Relaxed structures: Fm-3m CaF2(111) on I41/amd TbPO4(110)

7 cells of CaF2(111) on 3 of TbPO4(110), with [12-3] along [1-10]; the film is strained by +3.0% and −4.1% in the plane and +0.9% along its normal. The learned potential PET-MAD placed the film on the substrate, for up to three pairs of terminations. DFT then relaxed up to 6 Å on each side of the interface, with the rest of the substrate held and the rest of the film rigid, and the same atoms of each slab alone.

The interface (42 Ca, 84 F, 96 O, 24 P and 24 Tb atoms), relaxed in r2SCAN+rVV10:
270
Lattice="-8.2698 5.132 0 -0.6423 -10.264 0 0 0 51.2" pbc="T T F"
O -1.855 -9.006 6.829
O -1.959 -6.4 6.818
O -4.398 -3.874 6.829
O -4.501 -1.268 6.818
O -6.94 1.258 6.829
O -7.044 3.864 6.818
P -1.913 -7.7 7.621
P -4.455 -2.568 7.621
P -6.998 2.564 7.621
Tb -6.052 -5.133 7.824
Tb -0.325 -5.133 7.824
Tb -2.867 -0.001 7.824
O -3.192 -7.977 8.511
O -0.643 -7.417 8.523
O -5.734 -2.845 8.511
O -3.186 -2.285 8.523
O -8.277 2.287 8.511
O -5.729 2.847 8.523
O -4.432 -5.478 9.33
O -7.671 -4.783 9.325
O -1.944 -4.783 9.325
O -6.974 -0.346 9.33
O -1.247 -0.346 9.33
O -4.487 0.349 9.325
Tb -7.32 -2.566 10.141
Tb -1.592 -2.566 10.141
Tb -4.135 2.566 10.141
P -3.186 -5.131 10.17
P -5.729 0.001 10.17
P -0.001 0.001 10.17
O -0.848 -8.999 11.019
O -2.977 -6.398 11.015
O -3.391 -3.867 11.019
O -5.52 -1.266 11.015
O -5.933 1.265 11.019
O -8.062 3.867 11.015
O -5.838 -6.396 11.726
O -6.259 -3.869 11.725
O -0.531 -3.869 11.725
O -8.38 -1.264 11.726
O -2.653 -1.264 11.726
O -3.074 1.263 11.725
Tb -1.913 -7.698 12.582
P -6.048 -5.132 12.582
P -0.321 -5.132 12.582
Tb -4.456 -2.566 12.582
P -2.864 0 12.582
Tb -6.998 2.566 12.582
O -7.276 -5.495 13.433
O -1.549 -5.495 13.433
O -4.821 -4.769 13.433
O -4.091 -0.363 13.433
O -7.363 0.363 13.433
O -1.636 0.363 13.433
O -3.55 -7.335 14.163
O -8.547 -2.929 14.163
O -2.82 -2.929 14.163
O -6.092 -2.203 14.163
O -0.365 -2.203 14.163
O -5.363 2.203 14.163
Tb -3.185 -5.132 15.015
P -7.32 -2.566 15.015
P -1.592 -2.566 15.015
Tb -5.727 0 15.015
Tb 0 0 15.015
P -4.135 2.566 15.015
O -4.997 -6.437 15.867
O -7.1 -3.827 15.867
O -1.372 -3.827 15.867
O -7.54 -1.305 15.867
O -1.812 -1.305 15.867
O -3.915 1.305 15.867
O -1.694 -8.959 16.596
O -2.134 -6.437 16.596
O -4.236 -3.827 16.596
O -4.676 -1.305 16.596
O -6.779 1.305 16.596
O -7.219 3.827 16.596
P -1.913 -7.698 17.448
Tb -6.048 -5.132 17.448
Tb -0.321 -5.132 17.448
P -4.456 -2.566 17.448
Tb -2.864 0 17.448
P -6.998 2.566 17.448
O -3.141 -8.061 18.3
O -0.686 -7.335 18.3
O -5.684 -2.929 18.3
O -3.228 -2.203 18.3
O -8.226 2.203 18.3
O -5.771 2.929 18.3
O -4.412 -5.495 19.029
O -7.684 -4.769 19.029
O -1.957 -4.769 19.029
O -6.955 -0.363 19.029
O -1.228 -0.363 19.029
O -4.5 0.363 19.029
P -3.185 -5.132 19.881
Tb -7.32 -2.566 19.881
Tb -1.592 -2.566 19.881
P -5.727 0 19.881
P 0 0 19.881
Tb -4.135 2.566 19.881
O -0.859 -9.005 20.741
O -2.96 -6.403 20.726
O -3.404 -3.873 20.744
O -5.504 -1.265 20.732
O -5.943 1.262 20.739
O -8.052 3.868 20.729
O -0.512 -3.883 21.423
O -3.067 1.233 21.436
O -5.841 -6.387 21.486
O -6.283 -3.858 21.489
O -8.337 -1.283 21.469
O -2.632 -1.287 21.527
Tb -1.901 -7.713 22.321
P -6.062 -5.124 22.344
Tb -4.482 -2.563 22.339
P -8.576 -0.005 22.289
P -2.878 0.001 22.339
Tb -7.015 2.581 22.314
O -1.566 -5.492 23.093
O -7.296 -5.482 23.195
O -4.835 -4.757 23.197
O -4.128 -0.345 23.175
O -7.378 0.372 23.178
O -1.676 0.399 23.225
O -3.671 -7.358 23.736
O -0.467 -2.097 23.779
O -8.526 -2.914 23.976
O -2.915 -2.939 23.995
O -6.064 -2.188 24.004
O -5.462 2.197 23.956
Tb -3.114 -5.228 24.692
P -1.601 -2.566 24.718
P -4.157 2.557 24.715
Tb -0.658 -10.242 24.788
Tb -5.77 0.035 24.777
P -7.316 -2.527 24.863
O -1.214 -3.81 25.512
O -4.944 -6.489 25.629
O -3.933 1.299 25.592
F -2.012 -6.783 25.709
O -1.778 -1.385 25.704
O -7.492 -1.258 25.713
O -7.105 -3.756 25.762
F -7.239 3.909 26.278
F -6.701 1.264 26.596
F -4.85 -1.146 26.65
F -1.474 -9.56 26.906
F -3.241 -4.686 26.878
Ca -3.019 0.227 27.447
Ca -0.505 -2.654 27.459
Ca -5.265 2.966 27.642
Ca -2.102 -6.397 27.793
Ca -4.403 -3.158 27.773
Ca -7.709 -4.346 27.917
Ca -6.923 -0.625 27.897
F -3.719 -7.833 28.162
F -5.553 -5.129 28.248
F -0.589 -4.714 28.434
F -8.647 -2.33 28.45
F -2.588 -1.942 28.361
F -6.266 -2.614 28.647
F -5.101 0.746 28.56
F -7.289 3.692 28.682
F -2.784 0.255 29.941
F -2.244 -6.306 30.094
F -4.26 -3.459 30.054
F -5.157 3.122 30.117
F -8.13 -4.262 30.164
F -0.674 -2.73 30.177
F -6.754 -0.512 30.186
Ca -4.897 0.951 30.842
Ca -1.844 -8.544 30.911
Ca -4.205 -5.647 30.939
Ca -0.464 -4.878 30.914
Ca -6.406 -2.697 30.93
Ca -2.624 -1.942 30.867
Ca -7.219 3.822 30.939
F -4.662 -1.236 31.644
F -3.858 -7.859 31.714
F -6.154 -4.88 31.719
F -2.457 -4.167 31.741
F -8.46 -1.978 31.699
F -0.979 -0.484 31.723
F -6.931 1.669 31.712
F -1.796 -8.572 33.254
F -4.067 -5.639 33.254
F -0.339 -4.906 33.254
F -6.338 -2.706 33.254
F -2.61 -1.973 33.254
F -4.881 0.959 33.254
F -7.152 3.892 33.254
Ca -3.82 -7.836 34.054
Ca -6.091 -4.903 34.054
Ca -2.364 -4.17 34.054
Ca -8.363 -1.971 34.054
Ca -4.635 -1.238 34.054
Ca -0.907 -0.504 34.054
Ca -6.906 1.695 34.054
F -2.117 -6.368 34.853
F -8.115 -4.169 34.853
F -4.388 -3.436 34.853
F -0.66 -2.703 34.853
F -6.659 -0.503 34.853
F -2.931 0.23 34.853
F -5.202 3.163 34.853
F -3.795 -7.838 36.416
F -6.066 -4.906 36.416
F -2.338 -4.173 36.416
F -8.337 -1.973 36.416
F -4.61 -1.24 36.416
F -0.882 -0.507 36.416
F -6.881 1.692 36.416
Ca -2.092 -6.37 37.216
Ca -8.091 -4.17 37.216
Ca -4.363 -3.437 37.216
Ca -0.636 -2.704 37.216
Ca -6.634 -0.504 37.216
Ca -2.907 0.229 37.216
Ca -5.178 3.161 37.216
F -1.845 -8.568 38.015
F -4.116 -5.635 38.015
F -0.389 -4.902 38.015
F -6.387 -2.703 38.015
F -2.66 -1.969 38.015
F -4.931 0.963 38.015
F -7.202 3.896 38.015
F -2.025 -6.376 39.575
F -8.024 -4.177 39.575
F -4.296 -3.443 39.575
F -0.568 -2.71 39.575
F -6.567 -0.511 39.575
F -2.839 0.222 39.575
F -5.11 3.155 39.575
Ca -1.771 -8.571 40.381
Ca -4.042 -5.638 40.381
Ca -0.315 -4.905 40.381
Ca -6.314 -2.706 40.381
Ca -2.586 -1.973 40.381
Ca -4.857 0.96 40.381
Ca -7.128 3.893 40.381
F -3.79 -7.837 41.181
F -6.061 -4.904 41.181
F -2.333 -4.171 41.181
F -8.332 -1.972 41.181
F -4.604 -1.239 41.181
F -0.876 -0.506 41.181
F -6.875 1.694 41.181
F -1.698 -8.574 42.715
F -3.969 -5.642 42.715
F -6.24 -2.709 42.715
F -2.513 -1.976 42.715
F -8.511 0.223 42.715
F -4.784 0.956 42.715
F -7.055 3.889 42.715
Ca -3.721 -7.838 43.523
Ca -5.992 -4.905 43.523
Ca -2.264 -4.172 43.523
Ca -8.263 -1.973 43.523
Ca -4.535 -1.239 43.523
Ca -0.808 -0.506 43.523
Ca -6.807 1.693 43.523
F -5.718 -7.1 44.348
F -1.99 -6.367 44.348
F -7.989 -4.167 44.348
F -4.261 -3.434 44.348
F -0.533 -2.701 44.348
F -6.532 -0.502 44.348
F -2.804 0.231 44.348

The strained slab of Fm-3m CaF2(111) alone (42 Ca and 84 F atoms), relaxed in r2SCAN+rVV10:
126
Lattice="-8.2698 5.132 0 -0.6423 -10.264 0 0 0 30.72" pbc="T T F"
F -3.973 -7.814 6.671
F -6.244 -4.882 6.671
F -2.516 -4.148 6.672
F -8.515 -1.949 6.671
F -4.789 -1.217 6.671
F -1.06 -0.483 6.671
F -7.059 1.716 6.673
Ca -2.241 -6.34 7.485
Ca -8.239 -4.141 7.486
Ca -4.512 -3.406 7.485
Ca -0.784 -2.674 7.485
Ca -6.784 -0.475 7.485
Ca -3.055 0.259 7.486
Ca -5.326 3.192 7.485
F -1.993 -8.539 8.288
F -4.263 -5.606 8.289
F -0.537 -4.873 8.289
F -6.535 -2.674 8.289
F -2.807 -1.94 8.288
F -5.078 0.993 8.288
F -7.349 3.924 8.288
F -2.177 -6.342 9.823
F -8.176 -4.143 9.823
F -4.447 -3.41 9.823
F -0.72 -2.677 9.823
F -6.719 -0.477 9.823
F -2.991 0.256 9.823
F -5.263 3.188 9.823
Ca -1.924 -8.539 10.626
Ca -4.195 -5.607 10.626
Ca -0.467 -4.874 10.626
Ca -6.466 -2.674 10.626
Ca -2.738 -1.941 10.626
Ca -5.009 0.992 10.626
Ca -7.28 3.924 10.626
F -3.941 -7.804 11.425
F -6.212 -4.871 11.425
F -2.484 -4.138 11.425
F -8.483 -1.938 11.425
F -4.755 -1.205 11.425
F -1.028 -0.472 11.426
F -7.026 1.727 11.425
F -1.854 -8.541 12.98
F -4.125 -5.609 12.98
F -0.397 -4.875 12.98
F -6.396 -2.676 12.98
F -2.668 -1.943 12.98
F -4.939 0.99 12.98
F -7.21 3.922 12.98
Ca -3.879 -7.805 13.78
Ca -6.15 -4.873 13.78
Ca -2.422 -4.14 13.78
Ca -8.421 -1.94 13.78
Ca -4.693 -1.207 13.78
Ca -0.965 -0.474 13.78
Ca -6.964 1.725 13.78
F -2.175 -6.338 14.579
F -8.174 -4.139 14.579
F -4.446 -3.405 14.579
F -0.718 -2.672 14.579
F -6.717 -0.473 14.579
F -2.989 0.26 14.579
F -5.26 3.193 14.579
F -3.854 -7.808 16.142
F -6.125 -4.875 16.142
F -2.397 -4.142 16.142
F -8.396 -1.943 16.142
F -4.668 -1.21 16.142
F -0.94 -0.477 16.142
F -6.939 1.723 16.142
Ca -2.151 -6.339 16.942
Ca -8.149 -4.14 16.942
Ca -4.422 -3.407 16.942
Ca -0.694 -2.673 16.942
Ca -6.693 -0.474 16.942
Ca -2.965 0.259 16.942
Ca -5.236 3.192 16.942
F -1.903 -8.537 17.741
F -4.175 -5.605 17.741
F -0.447 -4.872 17.741
F -6.446 -2.672 17.741
F -2.718 -1.939 17.741
F -4.989 0.994 17.741
F -7.26 3.926 17.741
F -2.083 -6.346 19.301
F -8.082 -4.146 19.301
F -4.354 -3.413 19.301
F -0.627 -2.68 19.301
F -6.625 -0.48 19.301
F -2.898 0.253 19.301
F -5.169 3.185 19.301
Ca -1.83 -8.54 20.107
Ca -4.101 -5.608 20.107
Ca -0.373 -4.875 20.107
Ca -6.372 -2.675 20.107
Ca -2.644 -1.942 20.107
Ca -4.915 0.99 20.107
Ca -7.186 3.923 20.107
F -3.848 -7.807 20.907
F -6.119 -4.874 20.907
F -2.392 -4.141 20.907
F -8.39 -1.942 20.907
F -4.662 -1.208 20.907
F -0.935 -0.475 20.907
F -6.934 1.724 20.907
F -1.756 -8.544 22.441
F -4.028 -5.611 22.441
F -6.299 -2.679 22.441
F -2.571 -1.946 22.441
F -8.57 0.254 22.441
F -4.842 0.987 22.441
F -7.113 3.919 22.441
Ca -3.779 -7.807 23.249
Ca -6.051 -4.875 23.249
Ca -2.323 -4.142 23.249
Ca -8.322 -1.942 23.249
Ca -4.594 -1.209 23.249
Ca -0.866 -0.476 23.249
Ca -6.865 1.724 23.249
F -5.776 -7.07 24.074
F -2.048 -6.336 24.074
F -8.047 -4.137 24.074
F -4.319 -3.404 24.074
F -0.592 -2.671 24.074
F -6.59 -0.471 24.074
F -2.863 0.262 24.074
